Relaxed structures: P213 RhSi(110) on P-4m2 InGaP2(112) [zincblende (110)]

3 cells of RhSi(110) on 2 of InGaP2(112), with [1-11] along [11-1]; the film is strained by −1.0% and −1.6% in the plane and +1.4% along its normal. The learned potential PET-MAD placed the film on the substrate, for up to three pairs of terminations. DFT then relaxed up to 6 Å on each side of the interface, with the rest of the substrate held and the rest of the film rigid, and the same atoms of each slab alone.

The interface (22 Ga, 22 In, 44 P, 48 Rh and 48 Si atoms), relaxed in r2SCAN+rVV10:
184
Lattice="0 8.0219 0 -11.2703 0 0 0 0 48" pbc="T T F"
P -7.092 1.657 6.675
P -1.456 1.657 6.675
P -7.317 5.893 6.83
P -1.682 5.893 6.83
In -6.013 3.819 7.338
In -0.378 3.819 7.338
Ga -6.036 7.747 7.403
Ga -0.401 7.747 7.403
In -8.452 1.778 8.851
In -2.817 1.778 8.851
Ga -8.462 5.791 8.927
Ga -2.827 5.791 8.927
P -9.868 7.706 8.894
P -4.233 7.706 8.894
P -9.857 3.874 9.071
P -4.222 3.874 9.071
P -7.05 5.732 10.874
P -1.415 5.732 10.874
P -7.087 1.892 11.024
P -1.452 1.892 11.024
Ga -5.654 3.798 10.995
Ga -0.019 3.798 10.995
In -5.652 7.838 10.999
In -0.017 7.838 10.999
P -9.861 3.742 12.889
P -4.226 3.742 12.889
Ga -8.453 1.822 12.974
Ga -2.818 1.822 12.974
In -8.453 5.833 12.974
In -2.818 5.833 12.974
P -9.861 7.925 13.059
P -4.226 7.925 13.059
P -7.044 1.762 14.895
P -1.409 1.762 14.895
In -5.635 3.854 14.98
In 0 3.854 14.98
Ga -5.635 7.865 14.98
Ga 0 7.865 14.98
P -7.044 5.945 15.064
P -1.409 5.945 15.064
P -9.861 7.805 16.9
P -4.226 7.805 16.9
In -8.453 1.875 16.985
In -2.818 1.875 16.985
Ga -8.453 5.886 16.985
Ga -2.818 5.886 16.985
P -9.861 3.966 17.07
P -4.226 3.966 17.07
P -7.044 5.826 18.905
P -1.409 5.826 18.905
Ga -5.635 3.906 18.99
Ga 0 3.906 18.99
In -5.635 7.917 18.99
In 0 7.917 18.99
P -7.044 1.987 19.075
P -1.409 1.987 19.075
P -9.861 3.846 20.911
P -4.226 3.846 20.911
Ga -8.453 1.927 20.995
Ga -2.818 1.927 20.995
In -8.453 5.938 20.995
In -2.818 5.938 20.995
P -9.861 0.007 21.08
P -4.226 0.007 21.08
P -1.444 1.872 22.941
P -7.1 1.863 22.989
In -5.645 3.911 22.975
P -6.996 6.04 23.038
Ga -5.662 8.004 22.978
Ga -0.046 7.984 22.957
In -11.23 3.91 23.05
P -1.37 6.017 23.056
Ga -8.522 5.996 24.819
P -9.839 7.952 24.794
Ga -2.819 5.958 24.921
P -4.202 7.869 24.864
In -2.845 1.956 25.061
P -4.248 4.075 25.057
In -8.397 1.98 25.226
P -9.833 4.072 25.162
P -7.24 5.953 26.819
P -1.459 5.951 26.832
Ga -5.765 4.032 26.898
In -5.561 7.904 26.934
In -10.849 7.632 27.037
P -1.445 2.358 27.14
Ga -11.179 4.146 27.191
P -6.95 2.036 27.337
Si -8.341 6.582 28.709
Si -4.323 3.921 28.793
Si -0.714 1.22 28.887
Si -2.058 5.703 29.027
Rh -5.934 5.893 29.126
Rh -9.716 0.463 29.259
Si -9.608 2.917 29.285
Rh -2.182 3.217 29.324
Si -5.786 0.231 29.573
Rh -7.374 2.042 29.744
Rh -11.141 4.653 29.8
Rh -3.618 7.332 29.983
Rh -8.38 4.769 30.221
Rh -4.579 2.078 30.32
Rh -0.871 7.401 30.283
Si -6.201 3.928 30.716
Si -9.976 6.536 30.824
Si -2.431 1.219 30.887
Rh -7.621 7.417 30.926
Rh -0.055 2.046 30.988
Rh -3.874 4.711 30.974
Si -9.053 1.235 31.533
Si -1.543 3.914 31.532
Si -5.347 6.544 31.506
Si -10.015 3.924 31.928
Si -6.279 1.274 31.955
Si -2.504 6.594 31.971
Rh -7.782 3.109 32.502
Rh -0.262 5.766 32.548
Si -0.258 0.232 32.609
Rh -4.049 0.432 32.596
Si -4.03 2.92 32.606
Si -7.783 5.587 32.561
Rh -1.787 2.05 33.234
Rh -5.558 4.734 33.225
Rh -9.297 7.386 33.227
Rh -10.224 2.056 33.613
Rh -2.718 4.733 33.607
Rh -6.489 7.417 33.583
Si -8.037 1.22 34.249
Rh -5.71 2.061 34.244
Si -0.523 3.894 34.249
Rh -9.466 4.735 34.244
Si -4.28 6.569 34.249
Rh -1.953 7.409 34.244
Si -3.458 1.229 34.857
Si -7.215 3.902 34.857
Si -10.972 6.577 34.857
Si -0.643 1.233 35.305
Si -4.4 3.907 35.305
Si -8.156 6.581 35.305
Si -5.915 0.24 35.904
Rh -9.677 0.422 35.912
Si -9.671 2.913 35.904
Rh -2.163 3.096 35.912
Si -2.158 5.588 35.904
Rh -5.92 5.77 35.912
Rh -7.433 2.041 36.53
Rh -11.189 4.715 36.53
Rh -3.676 7.389 36.53
Rh -4.609 2.053 36.9
Rh -8.365 4.727 36.9
Rh -0.852 7.401 36.9
Si -2.381 1.224 37.571
Rh -0.092 2.049 37.568
Si -6.138 3.898 37.571
Rh -3.849 4.723 37.568
Si -9.895 6.572 37.571
Rh -7.606 7.397 37.568
Si -9.084 1.2 38.197
Si -1.57 3.874 38.197
Si -5.327 6.548 38.197
Si -6.239 1.23 38.617
Si -9.996 3.904 38.617
Si -2.482 6.578 38.617
Rh -3.983 0.464 39.135
Rh -7.74 3.138 39.135
Rh -0.227 5.812 39.135
Si -0.242 0.276 39.404
Si -3.999 2.95 39.404
Si -7.756 5.624 39.404
Rh -1.766 2.035 39.967
Rh -5.523 4.709 39.967
Rh -9.279 7.383 39.967
Rh -10.125 2.054 40.165
Rh -2.611 4.728 40.165
Rh -6.368 7.402 40.165
Si -7.986 1.169 40.799
Si -0.472 3.843 40.799
Si -4.229 6.517 40.799
Rh -5.765 2.037 40.852
Rh -9.522 4.711 40.852
Rh -2.008 7.385 40.852
Si -3.526 1.183 41.382
Si -7.282 3.857 41.382
Si -11.039 6.531 41.382

The strained slab of P213 RhSi(110) alone (48 Rh and 48 Si atoms), relaxed in r2SCAN+rVV10:
96
Lattice="0 8.0219 0 -11.2703 0 0 0 0 25.92" pbc="T T F"
Si -0.633 1.329 6.605
Si -4.389 4.003 6.605
Si -8.146 6.677 6.605
Si -5.857 0.21 7.184
Rh -9.693 0.473 7.158
Si -9.614 2.884 7.184
Rh -2.179 3.147 7.158
Si -2.101 5.558 7.184
Rh -5.936 5.821 7.158
Rh -7.412 1.935 7.858
Rh -11.169 4.609 7.858
Rh -3.655 7.283 7.858
Rh -4.598 2.042 8.058
Rh -8.355 4.716 8.058
Rh -0.841 7.39 8.058
Si -2.461 1.177 8.632
Si -6.218 3.851 8.631
Si -9.975 6.525 8.631
Rh -0.132 1.997 8.864
Rh -3.889 4.671 8.864
Rh -7.645 7.345 8.864
Si -9.107 1.213 9.392
Si -1.593 3.887 9.392
Si -5.35 6.561 9.392
Si -6.255 1.252 9.828
Si -10.012 3.926 9.828
Si -2.498 6.6 9.828
Si -0.28 0.221 10.458
Rh -4.051 0.449 10.459
Si -4.037 2.895 10.458
Rh -7.808 3.123 10.459
Si -7.793 5.569 10.458
Rh -0.294 5.796 10.459
Rh -1.795 2.056 11.117
Rh -5.552 4.73 11.117
Rh -9.309 7.404 11.117
Rh -10.246 2.07 11.483
Rh -2.732 4.744 11.483
Rh -6.489 7.418 11.484
Si -8.053 1.228 12.13
Rh -5.726 2.068 12.125
Si -0.54 3.901 12.13
Rh -9.483 4.742 12.125
Si -4.296 6.575 12.13
Rh -1.969 7.416 12.125
Si -3.475 1.236 12.738
Si -7.232 3.91 12.738
Si -10.988 6.583 12.738
Si -0.659 1.24 13.186
Si -4.416 3.914 13.186
Si -8.173 6.588 13.186
Si -5.931 0.247 13.785
Rh -9.693 0.429 13.793
Si -9.688 2.921 13.785
Rh -2.18 3.103 13.793
Si -2.174 5.595 13.785
Rh -5.936 5.777 13.793
Rh -7.449 2.048 14.411
Rh -11.206 4.722 14.411
Rh -3.692 7.396 14.411
Rh -4.625 2.06 14.78
Rh -8.382 4.734 14.78
Rh -0.868 7.408 14.78
Rh -0.109 2.056 15.449
Rh -3.865 4.73 15.449
Rh -7.622 7.404 15.449
Si -2.398 1.231 15.452
Si -6.154 3.905 15.452
Si -9.911 6.579 15.452
Si -9.1 1.207 16.078
Si -1.586 3.881 16.078
Si -5.343 6.555 16.078
Si -6.255 1.237 16.498
Si -10.012 3.911 16.498
Si -2.499 6.585 16.498
Rh -4 0.471 17.016
Rh -7.757 3.145 17.016
Rh -0.243 5.819 17.016
Si -0.259 0.283 17.285
Si -4.015 2.957 17.285
Si -7.772 5.631 17.285
Rh -1.782 2.042 17.848
Rh -5.539 4.716 17.848
Rh -9.296 7.39 17.848
Rh -10.141 2.061 18.046
Rh -2.628 4.735 18.046
Rh -6.385 7.409 18.046
Si -8.002 1.176 18.68
Rh -5.781 2.044 18.733
Si -0.488 3.85 18.68
Rh -9.538 4.718 18.733
Si -4.245 6.524 18.68
Rh -2.024 7.392 18.733
Si -3.542 1.19 19.264
Si -7.299 3.864 19.264
Si -11.055 6.538 19.264
